Relaxed crystal structures

Tm10In3Bi3 (P-62m), relaxed in r2SCAN:
{"group": "P-62m", "cell": {"a": 8.867, "c": 6.479}, "sites": [["Tm", "3f", 0.2369, 0, 0], ["Tm", "3g", 0.7643, 0, 0.5], ["Tm", "4h", "1/3", "2/3", 0.2416], ["In", "3f", 0.6069, 0, 0], ["Bi", "3g", 0.396, 0, 0.5]]}

Tm2FeAl3 (P63/mmc), relaxed in r2SCAN:
{"group": "P6_3/mmc", "cell": {"a": 5.469, "c": 8.633}, "sites": [["Tm", "4f", "1/3", "2/3", 0.059], ["Fe", "2a", 0, 0, 0], ["Al", "6h", 0.8352, 0.6704, 0.25]]}

Tm2Co2Al (Immm), relaxed in r2SCAN:
{"group": "Immm", "cell": {"a": 4.074, "b": 5.288, "c": 8.264}, "sites": [["Tm", "4i", 0, 0, 0.2944], ["Co", "4g", 0, 0.2854, 0], ["Al", "2b", 0, 0.5, 0.5]]}

Tm2NbCo2 (Immm), relaxed in r2SCAN:
{"group": "Immm", "cell": {"a": 3.881, "b": 5.353, "c": 8.925}, "sites": [["Tm", "4i", 0, 0, 0.2958], ["Nb", "2b", 0, 0.5, 0.5], ["Co", "4g", 0, 0.2836, 0]]}

Tm6Fe2Cd (Immm), relaxed in r2SCAN:
{"group": "Immm", "cell": {"a": 9.405, "b": 9.416, "c": 9.89}, "sites": [["Tm", "8l", 0, 0.2913, 0.2331], ["Tm", "8m", 0.2059, 0, 0.1852], ["Tm", "8n", 0.2866, 0.3138, 0], ["Fe", "4g", 0, 0.1223, 0], ["Fe", "4i", 0, 0, 0.388], ["Cd", "2b", 0, 0.5, 0.5], ["Cd", "2d", 0.5, 0, 0.5]]}

Tm6Fe2Al (Immm), relaxed in r2SCAN:
{"group": "Immm", "cell": {"a": 9.395, "b": 9.371, "c": 9.763}, "sites": [["Tm", "8l", 0, 0.293, 0.2347], ["Tm", "8m", 0.2077, 0, 0.1841], ["Tm", "8n", 0.2824, 0.3153, 0], ["Fe", "4g", 0, 0.1232, 0], ["Fe", "4i", 0, 0, 0.3878], ["Al", "2b", 0, 0.5, 0.5], ["Al", "2d", 0.5, 0, 0.5]]}
